Crystal record: MgCu2SnSe4 (P-42m)

This crystal was built from MgAg2SnS4 (P-42m; itself a constructed crystal) by replacing Ag by Cu, then replacing S by Se.

Method
We optimised the atoms and lattice with plane-wave r2SCAN in VASP, keeping the symmetry. For comparison we relaxed it with PBEsol (VASP), the machine-learned potential MACE-MPA-0 and LDA (GPAW).

Computing times, on virtual CPUs of a shared Intel Xeon server
Method | k-points | One run
r2SCAN (VASP) | 7×7×7 | not given
PBEsol (VASP) | 7×7×7 | not given
LDA (GPAW) | 7×7×7 | 3.6 min on 2 CPUs
SCAN+rVV10 (VASP) | 7×7×7 | not given
rSCAN (GPAW) | 7×7×7 | 3.1 min on 4 CPUs
MACE-MPA-0 | n/a | under 1 s on 1 CPU
One run is the wall time to compute the 8-atom cell from scratch, at fixed geometry with those k-points, plus any analysis of its bands, orbitals and charges, which differs between methods.

Optical values are for the mean permittivity over polarisations, from direct transitions, broadened by 0.1 eV or more, and lack excitons, local fields and phonons. They have a k-mesh of their own (10×10×10), which can leave them a few per cent off. In tests on known crystals, the index and extinction at 193 nm were typically 0.1 off, and at times 0.6. The density of states is a broadened average over interpolated bands, and can be 20% or more from the value at the Fermi level itself.

Structure
The crystal is tetragonal (P-42m). Its primitive cell in fractional coordinates:
a, b, c = 5.794, 5.794, 5.713 Å; α, β, γ = 90°, 90°, 90°
Mg 0.5 0.5 0.5
Se 0.252 0.252 0.2262
Se 0.252 0.748 0.7738
Se 0.748 0.748 0.2262
Se 0.748 0.252 0.7738
Cu 0.5 0 0
Cu 0 0.5 0
Sn 0 0 0.5

Properties
Formation energy (eV/atom): r2SCAN gives −0.616, PBEsol gives −0.489, MACE-MPA-0 gives −0.521, LDA gives −0.490
Volume per atom (Å³): r2SCAN gives 23.97, PBEsol gives 23.65, MACE-MPA-0 gives 24.67, LDA gives 22.86
Reflectance at 589 nm (%): r2SCAN gives 22.7, PBEsol gives 25.0
Refractive index at 589 nm: r2SCAN gives 2.58, PBEsol gives 2.74
Extinction coefficient at 193 nm: r2SCAN gives 1.83, PBEsol gives 2.14
Bulk modulus (GPa): MACE-MPA-0 gives 51
Density of states within 0.4 eV of E_F (states/eV per atom): r2SCAN gives 0.22, PBEsol gives 0.23, LDA gives 0.20

It has no band gap in r2SCAN, and the states at the Fermi level are mainly Cu d and Se p.

Stability
At 0 K, MACE-MPA-0 finds no imaginary vibration in a supercell of 64 atoms.